Relaxed point defects in Ag3Cu3P2S8 (P1)

Each is one defect in a periodic cell, named by the atoms that it adds and removes. Nearby atoms may have rearranged, and its site needn't be the most stable one. Unless it was free, the lattice is the bulk crystal's, which may come from another functional.

One interstitial N atom (Ag12Cu12NP8S32, charge +2, atomic moments summing to 0.8 μB), loosely relaxed in r2SCAN:
65
Lattice="6.2548 -6.305 7.7088 -6.1573 6.4214 7.7005 -6.2678 -6.3091 7.7062" pbc="T T T"
S -0.85 -1.103 2.137
P -0.09 -0.154 3.81
S -0.948 -0.922 5.503
Ag 0.065 -3.245 5.777
Cu -3.223 -0.891 5.809
S -3.763 -3.142 6.006
S 2.534 -3.146 5.986
S -3.753 3.248 6.012
S -3.774 -6.105 7.743
P -3.137 -4.118 7.702
P 3.154 -4.043 7.736
Ag 0.084 -0.133 7.684
S -3.799 0.258 7.704
P -3.184 2.242 7.721
S 2.561 -6.04 7.775
S -1.068 -4.17 7.799
S -3.936 -3.085 9.325
S 2.308 -3.085 9.363
S -3.885 3.254 9.394
Cu 0.037 -3.226 9.548
Cu -6.19 -3.199 9.578
Cu -3.121 -0.911 9.562
Cu -6.13 3.205 9.618
Cu -3.175 -7.302 9.652
Cu 3.112 -7.277 9.688
S -0.867 -1.155 9.827
S -7.074 -1.087 9.801
S -0.89 -7.481 9.894
Ag -3.084 -4.719 10.981
S -6.907 -4.47 11.33
S -0.66 -4.483 11.382
P -0.047 -0.071 11.396
P -6.331 -0.047 11.438
S -6.823 1.929 11.37
P -0.101 -6.46 11.519
Ag 3.055 -4.325 11.51
S -4.25 -0.365 11.492
Ag -3.065 1.905 11.493
S -4.293 -6.754 11.623
S 1.983 -6.635 11.564
Ag -9.332 1.787 11.766
S -7.243 -0.821 13.1
S -0.899 -7.269 13.228
S -0.873 -0.747 13.169
Ag 0.009 -9.691 13.258
Ag -6.469 -3.283 13.343
Ag 0.022 -3.131 13.349
Cu -3.111 -0.506 13.428
Cu -9.494 -0.762 13.499
Cu -3.174 -7.198 13.594
S -4.009 -2.638 14.186
N -5.346 -2.256 14.955
Ag -6.085 -0.045 15.322
Ag -0.008 -12.534 15.407
Ag -0.017 -6.257 15.37
S -1.07 -10.225 15.477
S -3.712 -5.976 15.464
S -7.406 -4.161 15.501
S -1.004 -3.896 15.52
P -3.001 -4.044 15.724
Cu -5.923 -3.029 16.912
Cu -3.091 -7.251 17.284
S -3.712 -3.113 17.409
S -6.794 -4.395 18.846
S -4.265 -6.727 19.2

One interstitial Al atom (Ag12AlCu12P8S32, charge +3), loosely relaxed in r2SCAN:
65
Lattice="6.2548 -6.305 7.7088 -6.1573 6.4214 7.7005 -6.2678 -6.3091 7.7062" pbc="T T T"
S -0.865 -1.226 2.11
P -0.106 -0.222 3.782
S -0.892 -1.013 5.489
Ag 0.074 -3.398 5.636
Cu -3.157 -0.88 5.749
S -3.757 -3.112 5.911
S -3.608 3.18 5.912
S 2.515 -3.126 5.983
Ag -0.004 -6.221 7.65
P -3.153 -4.04 7.645
S 2.487 -6.096 7.704
S -3.774 -6.047 7.679
P 3.093 -4.087 7.714
Ag 0.012 -0.004 7.653
S -3.593 0.277 7.663
P -2.988 2.273 7.662
Ag -6.282 -6.206 7.776
S -1.11 -3.946 7.79
Ag -5.925 0.054 8.252
S -3.99 -3.022 9.261
S -3.824 3.257 9.301
S 2.244 -3.155 9.381
Cu -3.16 -7.299 9.531
Cu -6.067 3.09 9.53
Cu 3.124 -7.24 9.594
Cu -6.198 -3.258 9.633
Cu -0.004 -3.116 9.584
Cu -3.129 -0.875 9.626
S -0.872 -7.437 9.815
S -0.856 -1.048 9.857
S -7.161 -1.208 9.961
Ag -3.138 -4.776 10.79
S -6.887 -4.565 11.345
S -6.86 1.836 11.291
P -0.064 -6.466 11.422
S -0.663 -4.414 11.441
Ag 3.119 -4.416 11.425
Ag -3.179 1.936 11.439
S -4.283 -6.828 11.543
S 1.975 -6.704 11.517
P -6.324 -0.137 11.538
P -0.069 -0.029 11.476
S -4.242 -0.37 11.555
S -0.959 -0.708 13.216
S -0.9 -7.07 13.268
Al -1.801 -4.912 13.347
Ag -6.057 -3.26 13.283
S -7.102 -0.898 13.27
Ag 0.104 -9.894 13.453
Cu -3.215 -0.889 13.51
Cu -9.393 -0.836 13.506
Cu -3.227 -7.137 13.59
S -3.552 -3.267 13.667
Ag 0.38 -2.478 14.15
S -1.058 -4.155 15.434
S -7.214 -3.938 15.438
S -1.143 -10.208 15.533
S -3.747 -6.085 15.545
P -3.196 -4.076 15.578
S -3.916 -3.019 17.131
Cu -6.188 -3.129 17.281
Cu -3.181 -7.344 17.408
S -6.904 -4.367 19.035
Ag -3.105 -4.394 19.232
S -4.269 -6.628 19.274

One interstitial Al atom (Ag12AlCu12P8S32, charge +1), loosely relaxed in r2SCAN:
65
Lattice="6.2548 -6.305 7.7088 -6.1573 6.4214 7.7005 -6.2678 -6.3091 7.7062" pbc="T T T"
S -0.887 -1.183 2.161
P -0.067 -0.198 3.796
S -0.81 -1.084 5.498
Ag 0.066 -3.527 5.846
Cu -3.046 -0.883 5.904
S -3.663 -3.109 6.002
S 2.518 -3.128 6.005
S -3.693 3.222 5.98
S -3.976 -6.025 7.625
P -3.312 -4.087 7.744
P 3.148 -4.043 7.734
Ag 0.105 -0.16 7.658
S -3.774 0.243 7.729
P -3.115 2.212 7.703
S 2.583 -6.056 7.818
Ag -6.229 0.108 7.775
S -1.183 -4.148 8.054
S -3.964 3.221 9.325
S -4.022 -3.115 9.423
S 2.322 -3.051 9.375
Cu -3.253 -7.277 9.486
Cu -3.18 -0.936 9.626
Cu -6.206 3.122 9.62
Cu -6.269 -3.218 9.676
Cu 0.082 -3.083 9.716
Cu 3.071 -7.335 9.752
Al -1.125 -5.734 9.798
S -7.147 -1.092 9.787
S -0.896 -1.032 9.835
S -6.856 -4.536 11.446
P -6.385 -0.087 11.415
P -0.109 0.029 11.446
S -6.921 1.893 11.392
Ag -3.165 1.986 11.444
S -4.233 -6.767 11.5
Ag -3.067 -4.516 11.505
Ag 3.157 -4.272 11.464
S -4.303 -0.301 11.517
S -0.554 -4.268 11.601
S 2.142 -6.593 11.711
P 0.077 -6.417 11.71
S -7.247 -0.927 13.07
S -1.016 -0.69 13.14
Ag 0.107 -9.612 13.367
S -0.838 -7.213 13.363
Cu -3.127 -7.165 13.478
Ag -6.185 -3.192 13.5
Cu -9.5 -0.798 13.478
Cu -3.325 -0.775 13.541
S -3.714 -3.066 13.643
Ag 0.138 -2.786 13.732
Ag -5.892 0.143 14.841
S -3.721 -5.996 15.383
S -7.351 -4.235 15.432
P -3.144 -3.993 15.402
Ag -0.103 0.081 15.405
S -1.083 -10.236 15.525
S -1.104 -3.926 15.528
S -7.3 -1.245 16.513
S -4.008 -2.999 17.026
Cu -6.268 -3.152 17.141
Cu -3.18 -7.17 17.295
S -6.891 -4.296 18.997
Ag -3.186 -4.334 19.056
S -4.309 -6.593 19.223

One interstitial Al atom (Ag12AlCu12P8S32, charge -1), loosely relaxed in r2SCAN:
65
Lattice="6.2548 -6.305 7.7088 -6.1573 6.4214 7.7005 -6.2678 -6.3091 7.7062" pbc="T T T"
S -0.969 -1.075 2.113
P -0.144 -0.108 3.768
S -0.942 -0.872 5.498
Ag 0.089 -3.222 5.703
Cu -3.231 -0.883 5.793
S -3.671 -3.136 5.899
S 2.532 -3.025 5.906
S -3.562 3.25 5.965
S -3.844 -6.002 7.644
P 3.076 -4.107 7.642
Ag -0.2 -6.279 7.68
P -3.155 -4.015 7.659
Ag -6.165 0.067 7.674
S -3.667 0.316 7.716
P -3.1 2.316 7.717
S -1.099 -3.975 7.779
S 2.303 -2.872 9.207
S -3.983 -3.034 9.284
S -3.961 3.335 9.301
Cu -3.244 -7.162 9.518
Cu 0.085 -3.073 9.49
Cu -6.232 -3.184 9.597
Cu -3.14 -0.892 9.614
Cu -6.265 3.23 9.573
S -7.047 -1.05 9.81
S -0.883 -1.038 9.844
S -0.98 -7.385 9.931
Cu 3.031 -7.307 9.896
Ag -3.125 -4.685 10.971
Ag 3.132 -4.129 11.175
S -0.648 -4.36 11.27
S -6.884 -4.421 11.391
S -6.826 1.899 11.369
S -4.371 -6.814 11.483
P -0.099 -6.306 11.494
S -4.206 -0.293 11.537
P -6.276 -0.083 11.473
Ag -3.352 2.107 11.465
P -0.145 -0.116 11.551
S 1.985 -6.301 11.668
S -3.589 -3.446 13.144
S -7.109 -0.951 13.135
S -0.877 -7.133 13.198
Ag 0.249 -3.273 13.337
S -0.898 -0.949 13.27
Ag 0.133 -9.502 13.375
Cu -3.144 -7.167 13.395
Cu -3.147 -1.164 13.374
Cu -9.372 -0.724 13.48
Ag -6.016 -3.353 13.576
P -3.041 -4.133 15.033
S -3.645 -6.102 15.326
Ag -0.16 -12.384 15.371
Ag -6.147 -6.214 15.367
S -1.027 -3.94 15.405
S -3.984 -0.602 15.429
S -1.107 -10.059 15.456
S -7.276 -3.907 15.644
Al -4.43 -2.62 16.066
Cu -3.068 -7.093 17.318
Cu -6.344 -3.193 17.576
S -4.19 -2.96 18.189
Ag -2.992 -4.849 19.186
S -4.357 -6.875 19.264
S -7.081 -4.503 19.284

One interstitial Al atom (Ag12AlCu12P8S32, charge -3), relaxed in r2SCAN:
65
Lattice="6.2548 -6.305 7.7088 -6.1573 6.4214 7.7005 -6.2678 -6.3091 7.7062" pbc="T T T"
S -0.954 -1.062 2.114
P -0.151 -0.123 3.773
S -0.957 -0.844 5.533
Ag 0.043 -3.207 5.704
Cu -3.255 -0.91 5.823
S -3.678 -3.19 5.916
S 2.504 -3.092 5.898
S -3.715 3.203 5.99
P 3.086 -4.152 7.637
S -3.831 -6.078 7.653
P -3.171 -4.08 7.668
S -3.87 0.223 7.701
P -3.019 2.186 7.72
S -1.107 -4.07 7.769
S 2.305 -2.928 9.209
S -3.987 -3.097 9.297
S -4.054 3.272 9.263
Cu 0.072 -3.064 9.422
Cu -3.256 -7.32 9.521
Cu -6.239 -3.243 9.551
Cu -3.183 -0.907 9.562
Cu -6.313 3.234 9.576
S -0.917 -1.043 9.8
Cu 3.072 -7.241 9.925
S -7.112 -1.122 9.874
S -0.957 -7.391 9.972
Ag -3.096 -4.799 10.894
S -0.63 -4.341 11.235
S -6.94 -4.457 11.334
Ag 3.051 -4.023 11.339
S -6.847 1.859 11.381
Ag -3.446 2.108 11.389
S -4.385 -6.853 11.496
P -0.097 -6.279 11.508
S -4.233 -0.347 11.526
P -6.306 -0.117 11.501
P -0.186 -0.132 11.529
Ag -9.278 1.356 11.588
S 1.973 -6.306 11.684
S -3.394 -3.538 13.096
Ag 0.126 -9.491 13.234
S -0.912 -7.114 13.195
S -7.113 -0.977 13.165
Ag -5.905 -3.356 13.272
Ag 0.112 -3.237 13.349
S -0.956 -0.911 13.261
Cu -3.169 -7.237 13.388
Cu -3.216 -1.244 13.352
Cu -9.399 -0.858 13.49
P -3.024 -4.174 15.024
S -3.638 -6.152 15.301
Ag -0.137 -12.352 15.373
S -1.101 -10.021 15.38
Ag -0.051 -6.333 15.449
Ag -6.233 -5.985 15.376
S -1.015 -3.995 15.448
S -3.901 -0.702 15.449
Ag -6.248 0.075 15.402
S -6.447 -3.51 15.684
Al -4.449 -2.725 16.121
Cu -3.121 -7.116 17.302
Cu -6.166 -2.999 18.031
S -3.911 -2.931 18.23
S -4.408 -6.924 19.246
S -7.172 -4.542 19.219

One interstitial Al atom (Ag12AlCu12P8S32, charge -2, atomic moments summing to 0.8 μB), loosely relaxed in r2SCAN:
65
Lattice="6.2548 -6.305 7.7088 -6.1573 6.4214 7.7005 -6.2678 -6.3091 7.7062" pbc="T T T"
S -0.922 -1.183 2.197
P -0.139 -0.191 3.828
S -0.865 -0.952 5.561
Ag -0.018 -3.362 5.767
Cu -3.127 -0.86 5.815
S 2.448 -3.207 5.948
S -3.73 3.197 5.9
S -3.674 -3.186 6.024
S -3.953 0.383 7.532
S 2.496 -6.094 7.703
P -3.137 -4.261 7.705
P 3.036 -4.072 7.707
P -3.194 2.308 7.667
S -3.792 -6.222 7.756
S -1.11 -4.416 7.769
Ag -6.191 -5.876 8.278
S -0.944 -1.129 8.749
Cu -3.198 -1.138 8.946
S -4.059 -3.219 9.265
Cu -0.031 -3.177 9.31
S 2.181 -3.189 9.397
S -4.001 3.225 9.367
Cu 3.047 -7.256 9.596
Cu -3.149 -7.396 9.685
Cu -6.309 -3.27 9.715
Cu -6.233 3.11 9.692
S -0.894 -7.626 9.938
S -7.223 -1.144 9.912
Al -1.478 -1.445 10.854
Ag -3.07 1.727 11.191
Ag 2.96 -4.67 11.407
S -0.988 -3.514 11.363
S -3.508 -0.7 11.446
S -7.02 1.885 11.419
P -0.086 -6.383 11.465
S -7.006 -4.528 11.452
Ag -3.271 -4.468 11.472
P -6.329 -0.067 11.507
S 1.985 -6.99 11.575
S -4.31 -6.709 11.559
P 0.025 -0.039 11.919
S -0.952 -7.231 13.197
S -7.151 -0.926 13.214
Ag -6.044 -3.221 13.364
Ag 0.13 -9.495 13.5
Cu -3.211 -7.262 13.506
Ag 0.067 -3.083 13.532
Cu -9.391 -0.91 13.542
Cu -2.782 -0.798 13.598
S -3.618 -3.04 13.767
S -0.538 -0.569 13.832
Ag -6.094 -5.677 15.121
S -3.695 -6.052 15.433
S -1.22 -10.066 15.53
Ag -0.207 -6.44 15.463
P -3.071 -4.059 15.451
S -7.437 -3.672 15.507
Ag -6.13 -0.314 15.46
S -1.032 -3.997 15.568
S -3.927 -3.056 17.057
Cu -3.251 -7.356 17.376
Cu -6.16 -3.329 17.369
S -6.81 -4.392 19.239
Ag -3.258 -4.238 19.186
S -4.179 -6.578 19.334

One interstitial Al atom (Ag12AlCu12P8S32, atomic moments summing to 0.7 μB), relaxed in r2SCAN:
65
Lattice="6.2548 -6.305 7.7088 -6.1573 6.4214 7.7005 -6.2678 -6.3091 7.7062" pbc="T T T"
S -0.895 -1.259 2.142
P -0.13 -0.249 3.783
S -0.916 -1.039 5.5
Ag 0.057 -3.454 5.748
Cu -3.172 -0.862 5.805
S -3.704 3.116 5.943
S -3.735 -3.158 5.973
S 2.501 -3.174 6.022
S -3.787 -6.125 7.723
P -3.163 -4.112 7.689
S -3.705 0.228 7.721
P -3.089 2.22 7.694
S 2.445 -6.041 7.764
P 3.046 -4.055 7.808
S -1.119 -4.055 7.875
Ag -6.224 -6.124 8.037
S -4.004 -3.03 9.24
S -3.908 3.208 9.34
S 2.201 -3.122 9.459
Cu -3.111 -7.35 9.595
Cu 3.098 -7.322 9.554
Cu -6.242 -3.191 9.624
Cu -0.066 -2.973 9.568
Cu -2.886 -0.829 9.572
Cu -6.148 3.052 9.61
S -0.625 -0.768 9.663
S -0.851 -7.558 9.795
S -7.181 -1.109 9.807
Ag -3.298 -4.859 10.933
P 0.005 -6.348 11.333
S -6.948 -4.583 11.325
Ag 3.008 -4.709 11.387
S -1.225 -3.661 11.418
P 0.055 0.053 11.417
S -6.961 1.893 11.368
Ag -3.105 1.899 11.359
S 2.026 -7.042 11.519
P -6.454 -0.091 11.476
S -4.336 -6.93 11.554
S -3.823 -0.598 11.596
Al -2.347 -2.101 12.411
S -0.88 -7.138 13.123
S -7.262 -0.891 13.195
Ag 0.305 -4.03 13.29
Ag -6.294 -3.226 13.271
S -0.686 -0.72 13.272
Cu -2.795 0.222 13.443
Ag 0.042 -9.423 13.511
Cu -3.121 -7.222 13.482
Cu -9.521 -0.919 13.533
S -3.849 -3.092 13.832
Ag -6.088 -6.035 15.02
Ag 0.016 -6.266 15.376
S -3.648 -6.095 15.405
Ag -6.232 0.007 15.353
S -1.174 -10.249 15.544
P -3.058 -4.103 15.464
S -7.328 -3.9 15.491
S -1.042 -3.86 15.46
S -3.902 -3.092 17.053
Cu -3.186 -7.306 17.322
Cu -6.147 -3.21 17.308
S -6.797 -4.305 19.157
Ag -3.205 -4.223 19.193
S -4.173 -6.577 19.252

One interstitial Al atom (Ag12AlCu12P8S32, charge +2, atomic moments summing to 0.7 μB), loosely relaxed in r2SCAN:
65
Lattice="6.2548 -6.305 7.7088 -6.1573 6.4214 7.7005 -6.2678 -6.3091 7.7062" pbc="T T T"
S -0.894 -1.238 2.112
P -0.116 -0.235 3.772
S -0.898 -1.017 5.489
Ag 0.057 -3.404 5.643
Cu -3.16 -0.867 5.738
S -3.771 -3.096 5.925
S -3.612 3.247 5.945
S 2.506 -3.146 5.998
Ag 0.01 -6.238 7.647
Ag 0.032 0.037 7.63
S 2.509 -6.18 7.663
S -3.769 -6.038 7.678
P 3.092 -4.151 7.704
P -3.163 -4.034 7.655
S -3.569 0.307 7.657
P -2.967 2.309 7.67
Ag -6.27 -6.265 7.782
S -1.118 -3.964 7.801
Ag -5.939 -0.014 8.1
S -4.013 -2.997 9.234
S -3.811 3.283 9.31
S 2.245 -3.2 9.358
Cu -6.065 3.12 9.455
Cu 3.059 -7.359 9.588
Cu -3.152 -7.229 9.559
Cu -6.226 -3.273 9.637
Cu -0.009 -3.121 9.589
Cu -3.109 -0.879 9.606
S -0.868 -7.435 9.843
S -7.134 -1.197 9.922
S -0.839 -1.041 9.851
Ag -3.284 -4.624 10.928
S -6.919 -4.583 11.349
S -6.84 1.849 11.265
P -0.058 -6.44 11.433
S -0.643 -4.423 11.438
S -4.299 -6.849 11.532
S 1.985 -6.654 11.516
Ag 3.091 -4.35 11.484
S -4.216 -0.286 11.503
P -6.289 -0.113 11.495
P -0.047 -0.048 11.49
Ag -3.165 2.018 11.461
Ag -9.302 1.783 11.729
S -3.474 -3.268 13.188
S -7.055 -0.905 13.227
S -0.913 -0.733 13.224
S -0.936 -7.032 13.273
Ag -5.99 -3.276 13.282
Ag 0.053 -9.742 13.441
Al -1.822 -4.826 13.373
Cu -3.179 -0.964 13.421
Cu -9.331 -0.77 13.485
Cu -3.265 -7.127 13.6
Ag 0.32 -2.579 14.226
S -7.19 -3.888 15.449
S -1.14 -10.275 15.527
S -1.139 -4.184 15.488
S -3.756 -6.109 15.564
P -3.328 -4.024 15.669
Cu -6.149 -3.136 17.327
Cu -3.159 -7.379 17.371
S -3.888 -3.124 17.421
S -6.892 -4.389 19.061
S -4.255 -6.708 19.255

One interstitial Ni atom (Ag12Cu12NiP8S32, charge +2, atomic moments summing to 1.8 μB), loosely relaxed in r2SCAN:
65
Lattice="6.2548 -6.305 7.7088 -6.1573 6.4214 7.7005 -6.2678 -6.3091 7.7062" pbc="T T T"
S -0.875 -1.181 2.2
P -0.084 -0.169 3.835
Ag 0.109 -3.329 5.64
S -0.857 -0.951 5.573
Cu -3.121 -0.868 5.871
S 2.547 -3.152 6.018
S -3.76 -3.122 5.973
S -3.703 3.225 5.976
S -3.801 -6.081 7.705
P -3.259 -4.057 7.706
P -3.075 2.316 7.723
S 2.562 -6.088 7.806
P 3.149 -4.08 7.754
S -1.156 -3.934 7.805
Ag -6.153 0.207 7.826
S -3.671 0.319 7.757
Ni -0.939 -5.455 9.329
S -3.995 -3.085 9.379
S 2.342 -3.079 9.4
S -3.879 3.323 9.357
Cu -3.094 -7.163 9.587
Cu 0.094 -3.142 9.625
Cu -3.116 -0.932 9.634
Cu -6.127 3.154 9.606
Cu 3.1 -7.322 9.708
Cu -6.246 -3.211 9.658
S -7.103 -1.096 9.804
S -0.834 -1.081 9.852
S -0.872 -7.53 10.073
S -6.881 1.872 11.35
S -0.687 -4.6 11.407
S -6.939 -4.522 11.389
P -6.337 -0.106 11.445
Ag -3.185 1.955 11.444
Ag -3.241 -4.416 11.47
Ag 3.049 -4.409 11.49
S -4.253 -0.342 11.541
P -0.056 -0.072 11.502
S -4.275 -6.735 11.577
S 2.004 -6.73 11.654
P -0.061 -6.572 11.756
S -7.195 -0.953 13.116
S -0.887 -0.842 13.208
Ag 0.031 -9.686 13.405
Ag -6.106 -3.298 13.361
Ag 0.1 -3.172 13.368
S -0.874 -7.268 13.468
Cu -9.451 -0.822 13.504
Cu -3.179 -0.778 13.528
Cu -3.178 -7.196 13.559
S -3.684 -3.057 13.675
Ag -5.892 0.335 14.73
Ag -6.222 -6.164 15.443
S -3.721 -5.989 15.431
P -3.098 -3.999 15.413
Ag 0.06 0.06 15.438
S -7.301 -3.852 15.485
S -1.054 -3.851 15.492
S -1.083 -10.329 15.56
S -3.914 -3.022 17.064
Cu -3.135 -7.195 17.31
Cu -6.148 -3.201 17.304
S -6.911 -4.422 19.068
Ag -3.146 -4.355 19.133
S -4.253 -6.626 19.245

One interstitial Ni atom (Ag12Cu12NiP8S32, charge +4), relaxed in r2SCAN:
65
Lattice="6.2548 -6.305 7.7088 -6.1573 6.4214 7.7005 -6.2678 -6.3091 7.7062" pbc="T T T"
S -0.893 -1.164 2.125
P -0.097 -0.18 3.77
Ag -3.134 1.84 3.94
S -0.915 -0.991 5.475
Cu -3.189 -0.844 5.702
Ag 0.065 -3.375 5.838
S -3.797 -3.153 5.804
S 2.515 -3.07 6.027
S -3.723 3.209 6.016
P -3.312 -4.144 7.506
S -3.839 -6.137 7.6
Ag -0.017 -6.109 7.632
Ag 6.195 -6.296 7.715
S 2.492 -6.024 7.721
P 3.187 -4.051 7.711
S -3.722 0.247 7.67
P -3.107 2.255 7.741
S -1.286 -3.917 7.915
S -4.022 -3.147 9.231
S 2.579 -3.059 9.431
S -3.913 3.229 9.385
Cu -3.207 -7.315 9.512
Cu -3.162 -0.968 9.529
Cu 3.092 -7.301 9.561
Cu -6.283 -3.225 9.65
Cu -6.184 3.131 9.663
S -0.912 -7.405 9.761
Cu 0.458 -3.128 9.824
S -0.858 -1.163 9.843
Ni -1.933 -3.221 9.946
S -7.056 -1.061 9.851
P -0.11 -6.46 11.409
S -6.894 -4.501 11.4
S -0.629 -4.384 11.388
S -4.29 -6.747 11.462
S 1.95 -6.676 11.463
S -4.215 -0.367 11.515
P -6.278 -0.087 11.504
P -0.044 -0.11 11.528
S -6.844 1.896 11.453
Ag -3.177 1.954 11.572
Ag -3.134 -4.609 12.022
S -0.924 -7.164 13.156
S -7.089 -0.871 13.233
S -0.874 -0.885 13.221
Ag -0.021 -9.544 13.269
Ag -6.207 -3.244 13.427
Cu -3.18 -7.11 13.457
Ag 0.069 -3.217 13.521
Cu -9.344 -0.879 13.454
Cu -3.129 -0.712 13.499
S -3.757 -2.975 13.791
Ag -6.236 -6.22 15.291
S -1.03 -10.263 15.437
Ag 0.042 -6.177 15.371
S -3.757 -5.998 15.405
S -7.329 -3.967 15.534
P -3.148 -3.992 15.476
S -1.095 -3.932 15.576
S -3.95 -3.027 17.123
Cu -3.062 -7.088 17.287
Cu -6.22 -3.132 17.324
S -6.923 -4.479 19.029
Ag -3.116 -4.473 19.064
S -4.252 -6.719 19.23

One interstitial Ni atom (Ag12Cu12NiP8S32), loosely relaxed in r2SCAN:
65
Lattice="6.2548 -6.305 7.7088 -6.1573 6.4214 7.7005 -6.2678 -6.3091 7.7062" pbc="T T T"
S -0.884 -1.185 2.134
P -0.089 -0.179 3.778
S -0.879 -1.017 5.49
Cu -3.151 -0.884 5.801
Ag 0.036 -3.451 5.855
S -3.671 3.2 5.935
S -3.698 -3.152 5.977
S 2.5 -3.142 5.966
Ag 0.058 0.014 7.636
Ag 6.196 -6.312 7.716
S -3.835 -6.099 7.676
S 2.519 -6.066 7.739
P -3.215 -4.114 7.73
P 3.122 -4.064 7.701
S -3.735 0.261 7.693
P -3.099 2.248 7.681
S -1.166 -4.06 7.995
S 2.331 -3.075 9.348
S -3.925 3.239 9.315
S -4.029 -3.12 9.366
Cu -3.166 -7.305 9.553
Cu 3.088 -7.299 9.621
Cu -6.272 -3.218 9.625
Cu -3.15 -0.962 9.59
Cu -6.18 3.133 9.589
S -0.931 -7.586 9.693
Cu 0.109 -3.093 9.785
S -7.109 -1.085 9.815
S -0.856 -1.035 9.812
Ni -0.903 -5.407 9.87
S -6.942 -4.528 11.38
Ag -3.042 -4.403 11.446
Ag 3.053 -4.447 11.419
P -6.323 -0.08 11.449
P -0.072 -0.014 11.445
S -6.859 1.894 11.395
Ag -3.129 1.983 11.428
S -4.278 -6.682 11.487
P -0.062 -6.364 11.48
S -4.246 -0.318 11.507
S 1.994 -6.742 11.552
S -0.488 -4.226 11.693
S -0.944 -7.259 13.114
S -7.159 -0.912 13.139
S -0.962 -0.706 13.166
Ag 0.089 -9.595 13.377
Cu -3.206 -7.185 13.443
Ag -6.122 -3.249 13.364
Cu -9.433 -0.829 13.47
Cu -3.245 -0.801 13.509
S -3.667 -3.081 13.662
Ag 0.168 -2.776 13.839
Ag -6.105 0.034 15.199
Ag 0.029 -6.379 15.291
S -3.722 -6.037 15.377
S -7.323 -4.011 15.433
P -3.096 -4.048 15.394
S -1.101 -10.269 15.487
S -1.052 -4.063 15.539
S -3.895 -3.049 17.03
Cu -6.121 -3.236 17.177
Cu -3.137 -7.207 17.286
S -6.857 -4.353 19.008
Ag -3.137 -4.358 19.132
S -4.267 -6.629 19.215

One interstitial Ni atom (Ag12Cu12NiP8S32, charge -2, atomic moments summing to 1.7 μB), loosely relaxed in r2SCAN:
65
Lattice="6.2548 -6.305 7.7088 -6.1573 6.4214 7.7005 -6.2678 -6.3091 7.7062" pbc="T T T"
S -0.93 -1.249 2.182
P -0.155 -0.24 3.836
S -0.93 -1.124 5.51
Ag 0.099 -3.561 5.592
S -3.7 -3.29 5.863
Cu -3.231 -1.042 5.88
S -3.749 3.052 5.882
S 2.488 -3.04 6.12
S -3.738 -6.19 7.642
Ag -0.056 -0.053 7.644
P -3.132 2.194 7.643
S 2.517 -6.133 7.714
S -1.082 -4.1 7.717
P -3.194 -4.112 7.752
P 3.093 -4.125 7.754
Ag -6.191 -0.032 7.829
S -3.694 0.183 7.769
Ag -6.183 -6.297 7.919
S -3.964 3.295 9.181
S 2.231 -3.182 9.394
Cu -0.035 -3.279 9.525
Cu -3.143 -7.262 9.568
Cu 3.052 -7.319 9.628
Cu -6.191 3.073 9.557
Cu -6.398 -3.199 9.698
S -7.432 -1.154 9.739
S -0.872 -7.489 9.805
Cu -3.025 -0.817 9.798
S -0.768 -1.143 9.859
S -4.245 -2.716 10.079
Ag -3.233 -4.614 11.323
S -0.712 -4.563 11.302
S -6.818 1.72 11.268
Ag 3.072 -4.498 11.391
P -6.46 -0.339 11.409
Ag -2.868 2.807 11.427
S -4.329 -6.859 11.516
P -0.116 -6.513 11.476
S -6.943 -4.589 11.485
P 0.001 -0.096 11.495
S 1.952 -6.773 11.575
S -3.457 0.395 11.69
Ni -4.626 -1.393 11.77
S -0.907 -7.255 13.225
S -7.425 -0.906 13.172
Ag 0.027 -3.362 13.324
S -0.589 -0.894 13.296
Ag -6.128 -3.039 13.443
Ag 0.088 -9.604 13.536
Cu -3.157 -7.052 13.453
Cu -9.637 -0.967 13.458
Cu -2.857 -0.797 13.501
S -3.65 -2.979 13.575
Ag -6.13 0.064 15.148
S -3.833 -5.961 15.319
P -3.134 -3.995 15.371
S -7.342 -4.017 15.453
S -1.086 -3.999 15.468
S -1.123 -10.378 15.566
S -3.934 -3.061 17.035
Cu -3.381 -7.251 17.165
Cu -6.2 -3.181 17.225
S -6.685 -4.406 19.092
Ag -3.041 -4.356 19.092
S -4.212 -6.647 19.169

One interstitial Ni atom (Ag12Cu12NiP8S32, charge -4, atomic moments summing to 1.6 μB), loosely relaxed in r2SCAN:
65
Lattice="6.2548 -6.305 7.7088 -6.1573 6.4214 7.7005 -6.2678 -6.3091 7.7062" pbc="T T T"
S -0.967 -1.232 2.166
P -0.157 -0.123 3.797
S -0.959 -1.066 5.483
Ag 0.159 -3.424 5.596
Cu -3.215 -1.044 5.814
S -3.753 -3.285 5.866
S -3.789 3.109 5.874
S 2.542 -3.027 6.268
Ag 0.023 0.011 7.533
P -3.156 2.205 7.608
S -3.744 -6.153 7.698
S 2.531 -6.174 7.699
P -3.194 -4.079 7.733
S -1.089 -4.039 7.72
S -3.701 0.175 7.7
P 3.105 -4.16 7.843
Ag -6.204 -6.34 7.904
Ag -6.183 0.041 7.926
S -3.981 3.337 9.076
S 2.208 -3.237 9.471
Cu 3.033 -7.445 9.561
Cu -2.961 -7.11 9.583
Cu -0.064 -3.294 9.57
Cu -6.189 3.11 9.587
Cu -3.017 -0.779 9.684
S -0.736 -7.505 9.768
Cu -6.355 -3.192 9.8
S -7.413 -1.14 9.787
S -0.746 -1.133 9.828
S -4.161 -2.807 10.008
S -0.692 -4.616 11.335
S -6.771 1.736 11.315
Ag -3.29 -4.8 11.402
P -6.41 -0.336 11.449
S 2.016 -6.812 11.524
P -0.042 -6.552 11.476
S -7.193 -4.51 11.461
Ag 2.874 -4.472 11.497
P -0.035 -0.096 11.493
S -3.421 0.493 11.546
Ag -3.267 2.94 11.476
S -3.97 -7.227 11.553
Ni -4.541 -1.347 11.609
S -3.81 -2.801 13.099
S -7.404 -0.876 13.208
S -0.74 -7.293 13.258
S -0.665 -0.898 13.278
Ag -0.05 -3.37 13.374
Ag -6.213 -3.151 13.396
Cu -2.933 -0.687 13.413
Ag 0.027 -9.762 13.517
Cu -2.958 -6.947 13.495
Cu -9.623 -0.893 13.488
Ag -6.103 0.134 15.119
S -3.77 -6.088 15.394
P -3.186 -4.039 15.369
S -7.36 -4.007 15.463
S -1.095 -4.009 15.523
S -1.105 -10.381 15.651
S -3.927 -3.184 17.152
Cu -3.369 -7.314 17.257
Cu -6.19 -3.256 17.283
S -6.836 -4.439 19.093
S -4.243 -6.655 19.207
Ag -3.002 -4.391 19.166
